Relaxed structures: Zr6RuBi2

In Zr6RuBi2, one Zr atom in 18 (14-fold site) was replaced by Na, Nb or Hf. All runs used one cell of 27 atoms, in which the atoms and the lattice relaxed.

Zr6RuBi2 (P31m), relaxed in HSE06:
{"group": "P31m", "cell": {"a": 7.964, "c": 3.657}, "sites": [["Bi", "2b", "1/3", "2/3", 0.5001], ["Ru", "1a", 0, 0, 0.9996], ["Zr", "3c", 0, 0.2422, 0.5], ["Zr", "3c", 0, 0.6037, 0]]}

Na substituting for Zr (14-fold site) in Zr6RuBi2 (P31m), 1 in 18, relaxed in r2SCAN:
27
Lattice="-7.9194 0 -3.7396 3.9678 6.8764 -3.7575 3.9678 -6.8764 -3.7575" pbc="T T T"
Zr 0.94 -1.689 -9.258
Zr 0.94 1.689 -9.258
Zr -1.895 0 -9.225
Zr -1.62 -2.771 -7.436
Ru 0.04 0 -7.42
Zr 3.185 0 -7.418
Zr -1.62 2.771 -7.436
Zr -1.961 0 -5.779
Bi 4.005 -2.333 -5.652
Zr 1.002 -1.704 -5.661
Zr 1.002 1.704 -5.661
Bi 4.005 2.333 -5.652
Bi 0.033 -4.63 -5.614
Bi -4.029 -2.266 -5.603
Bi -4.029 2.266 -5.603
Bi 0.033 4.63 -5.614
Ru 0.055 0 -3.924
Zr -1.564 -2.71 -3.824
Zr -4.941 0 -3.756
Zr 3.147 0 -3.85
Zr -1.564 2.71 -3.824
Zr 2.458 -4.179 -3.729
Ru -7.586 0 -3.661
Zr 2.458 4.179 -3.729
Zr 0.877 -1.603 -1.995
Zr 0.877 1.603 -1.995
Na -1.962 0 -1.843

Na substituting for Zr (14-fold site) in Zr6RuBi2 (P31m), 1 in 18, relaxed in PBEsol:
27
Lattice="-7.8662 0 -3.6768 3.9405 6.8194 -3.693 3.9405 -6.8194 -3.693" pbc="T T T"
Zr 0.952 -1.694 -9.113
Zr -1.892 0 -9.091
Zr 0.952 1.694 -9.113
Zr -1.604 -2.736 -7.315
Ru 0.029 0 -7.307
Zr 3.14 0 -7.302
Zr -1.604 2.736 -7.315
Zr -1.954 0 -5.663
Bi 3.975 -2.307 -5.555
Zr 0.997 -1.701 -5.566
Zr 0.997 1.701 -5.566
Bi 3.975 2.307 -5.555
Bi 0.038 -4.592 -5.525
Bi -3.997 -2.243 -5.503
Bi -3.997 2.243 -5.503
Bi 0.038 4.592 -5.525
Ru 0.048 0 -3.858
Zr -1.541 -2.689 -3.76
Zr 3.108 0 -3.77
Zr -1.541 2.689 -3.76
Zr 2.444 -4.141 -3.66
Zr -4.915 0 -3.692
Zr 2.444 4.141 -3.66
Ru -7.588 0 -3.581
Zr 0.881 -1.604 -1.944
Zr 0.881 1.604 -1.944
Na -1.951 0 -1.814

Na substituting for Zr (14-fold site) in Zr6RuBi2 (P31m), 1 in 18, relaxed in HSE06:
27
Lattice="-7.8756 0 -3.7221 3.9482 6.8766 -3.7447 3.9482 -6.8766 -3.7447" pbc="T T T"
Zr 0.939 -1.698 -9.196
Zr -1.895 0 -9.181
Zr 0.939 1.698 -9.196
Zr -1.61 -2.773 -7.405
Ru 0.008 0 -7.409
Zr 3.201 0 -7.401
Zr -1.61 2.773 -7.405
Zr -1.941 0 -5.762
Zr 0.995 -1.709 -5.695
Zr 0.995 1.709 -5.695
Bi 0.038 -4.625 -5.592
Bi -4.016 -2.26 -5.583
Bi 3.98 -2.337 -5.626
Bi -4.016 2.26 -5.583
Bi 3.98 2.337 -5.626
Bi 0.038 4.625 -5.592
Ru 0.208 0 -3.917
Zr -1.551 -2.707 -3.809
Zr 3.072 0 -3.848
Zr -1.551 2.707 -3.809
Zr 2.439 -4.19 -3.717
Zr -4.92 0 -3.712
Zr 2.439 4.19 -3.717
Ru -7.526 0 -3.616
Zr 0.844 -1.593 -1.947
Na -1.94 0 -1.881
Zr 0.844 1.593 -1.947

Nb substituting for Zr (14-fold site) in Zr6RuBi2 (P31m), 1 in 18, relaxed in r2SCAN:
27
Lattice="-7.9568 0 -3.669 3.9794 6.8975 -3.6712 3.9794 -6.8975 -3.6712" pbc="T T T"
Zr 0.968 -1.648 -9.229
Zr -1.917 0 -9.182
Zr 0.968 1.648 -9.229
Zr -1.559 -2.728 -7.36
Zr 3.182 0 -7.366
Zr -1.559 2.728 -7.36
Ru 0.052 0 -7.347
Bi -0.008 -4.589 -5.498
Bi -3.951 -2.318 -5.513
Bi 3.971 -2.286 -5.505
Zr 0.953 -1.651 -5.46
Zr -1.914 0 -5.512
Zr 0.953 1.651 -5.46
Bi -3.951 2.318 -5.513
Bi 3.971 2.286 -5.505
Bi -0.008 4.589 -5.498
Zr 2.396 -4.186 -3.686
Zr -4.749 0 -3.673
Zr 2.396 4.186 -3.686
Zr -1.586 -2.706 -3.634
Zr 3.166 0 -3.64
Zr -1.586 2.706 -3.634
Ru -0.081 0 -3.531
Zr 0.991 -1.704 -1.833
Nb -1.995 0 -1.829
Zr 0.991 1.704 -1.833
Ru -0.063 0 -0.127

Nb substituting for Zr (14-fold site) in Zr6RuBi2 (P31m), 1 in 18, relaxed in PBEsol:
27
Lattice="-7.8961 0 -3.6151 3.9488 6.8393 -3.6168 3.9488 -6.8393 -3.6168" pbc="T T T"
Zr 0.967 -1.644 -9.085
Zr -1.915 0 -9.05
Zr 0.967 1.644 -9.085
Zr 3.146 0 -7.254
Zr -1.545 -2.699 -7.248
Ru 0.035 0 -7.237
Zr -1.545 2.699 -7.248
Bi -0.007 -4.554 -5.417
Bi -3.924 -2.3 -5.432
Bi 3.942 -2.266 -5.423
Zr 0.953 -1.651 -5.386
Zr -1.916 0 -5.422
Zr 0.953 1.651 -5.386
Bi -3.924 2.3 -5.432
Bi 3.942 2.266 -5.423
Bi -0.007 4.554 -5.417
Zr 2.382 -4.16 -3.635
Zr -1.567 -2.676 -3.58
Zr -4.729 0 -3.623
Zr 3.129 0 -3.586
Zr -1.567 2.676 -3.58
Zr 2.382 4.16 -3.635
Ru -0.07 0 -3.488
Zr 0.989 -1.7 -1.807
Nb -1.985 0 -1.804
Zr 0.989 1.7 -1.807
Ru -0.057 0 -0.12

Nb substituting for Zr (14-fold site) in Zr6RuBi2 (P31m), 1 in 18, relaxed in HSE06:
27
Lattice="-7.935 0 -3.646 3.9685 6.877 -3.6481 3.9685 -6.877 -3.6481" pbc="T T T"
Zr 0.961 -1.638 -9.168
Zr 0.961 1.638 -9.168
Zr -1.906 0 -9.119
Zr -1.556 -2.721 -7.313
Ru 0.068 0 -7.293
Zr 3.17 0 -7.318
Zr -1.556 2.721 -7.313
Bi -0.007 -4.579 -5.463
Bi -3.942 -2.312 -5.478
Bi 3.961 -2.28 -5.47
Zr -1.908 0 -5.485
Bi -3.942 2.312 -5.478
Bi 3.961 2.28 -5.47
Bi -0.007 4.579 -5.463
Zr 0.949 -1.645 -5.427
Zr 0.949 1.645 -5.427
Zr 2.39 -4.176 -3.66
Zr -4.74 0 -3.653
Zr 2.39 4.176 -3.66
Zr -1.581 -2.694 -3.614
Zr 3.16 0 -3.616
Zr -1.581 2.694 -3.614
Ru -0.088 0 -3.508
Zr 0.987 -1.693 -1.823
Nb -1.988 0 -1.818
Zr 0.987 1.693 -1.823
Ru -0.069 0 -0.132

Hf substituting for Zr (14-fold site) in Zr6RuBi2 (P31m), 1 in 18, relaxed in r2SCAN:
27
Lattice="-7.98 0 -3.6786 3.9901 6.9089 -3.6789 3.9901 -6.9089 -3.6789" pbc="T T T"
Ru -0.016 0 -11.014
Zr 0.974 -1.682 -9.18
Zr -1.946 0 -9.184
Zr 0.974 1.682 -9.18
Ru 0 0 -7.352
Zr 3.178 0 -7.351
Zr -1.587 -2.748 -7.347
Zr -1.587 2.748 -7.347
Bi 0.009 -4.619 -5.518
Bi -4.002 -2.303 -5.519
Bi 3.993 -2.312 -5.518
Zr 0.973 -1.687 -5.537
Zr -1.949 0 -5.523
Zr 0.973 1.687 -5.537
Bi -4.002 2.303 -5.519
Bi 3.993 2.312 -5.518
Bi 0.009 4.619 -5.518
Zr 2.409 -4.178 -3.683
Zr -1.581 -2.735 -3.684
Zr -4.813 0 -3.678
Ru -0.001 0 -3.705
Zr 3.164 0 -3.685
Zr -1.581 2.735 -3.684
Zr 2.409 4.178 -3.683
Zr 0.955 -1.662 -1.838
Hf -1.901 0 -1.848
Zr 0.955 1.662 -1.838

Hf substituting for Zr (14-fold site) in Zr6RuBi2 (P31m), 1 in 18, relaxed in PBEsol:
27
Lattice="-7.9134 0 -3.6252 3.9567 6.8531 -3.6252 3.9567 -6.8531 -3.6252" pbc="T T T"
Ru -0.005 0 -10.852
Zr -1.941 0 -9.058
Zr 0.971 -1.68 -9.048
Zr 0.971 1.68 -9.048
Zr -1.57 -2.717 -7.242
Ru -0.002 0 -7.247
Zr 3.14 0 -7.244
Zr -1.57 2.717 -7.242
Zr 0.97 -1.683 -5.454
Zr 0.97 1.683 -5.454
Bi 0.007 -4.579 -5.438
Bi -3.968 -2.283 -5.439
Bi 3.959 -2.292 -5.438
Zr -1.943 0 -5.44
Bi -3.968 2.283 -5.439
Bi 3.959 2.292 -5.438
Bi 0.007 4.579 -5.438
Ru 0.002 0 -3.652
Zr 2.392 -4.147 -3.628
Zr -1.564 -2.707 -3.63
Zr -4.781 0 -3.623
Zr 3.129 0 -3.633
Zr -1.564 2.707 -3.63
Zr 2.392 4.147 -3.628
Zr 0.954 -1.662 -1.812
Hf -1.902 0 -1.816
Zr 0.954 1.662 -1.812

Hf substituting for Zr (14-fold site) in Zr6RuBi2 (P31m), 1 in 18, relaxed in HSE06:
27
Lattice="-7.9621 0 -3.6557 3.9814 6.8923 -3.6565 3.9814 -6.8923 -3.6565" pbc="T T T"
Ru -0.022 0 -10.931
Zr 0.972 -1.676 -9.116
Zr -1.939 0 -9.11
Zr 0.972 1.676 -9.116
Zr -1.584 -2.742 -7.3
Ru 0.001 0 -7.304
Zr 3.169 0 -7.306
Zr -1.584 2.742 -7.3
Bi 0.01 -4.608 -5.485
Bi -3.996 -2.298 -5.485
Bi 3.986 -2.309 -5.484
Zr 0.972 -1.686 -5.513
Zr -1.945 0 -5.5
Zr 0.972 1.686 -5.513
Bi -3.996 2.298 -5.485
Bi 3.986 2.309 -5.484
Bi 0.01 4.608 -5.485
Zr 2.406 -4.173 -3.661
Zr -1.575 -2.726 -3.664
Zr -4.809 0 -3.655
Ru 0.01 0 -3.698
Zr 3.149 0 -3.663
Zr -1.575 2.726 -3.664
Zr 2.406 4.173 -3.661
Zr 0.948 -1.648 -1.825
Hf -1.884 0 -1.845
Zr 0.948 1.648 -1.825
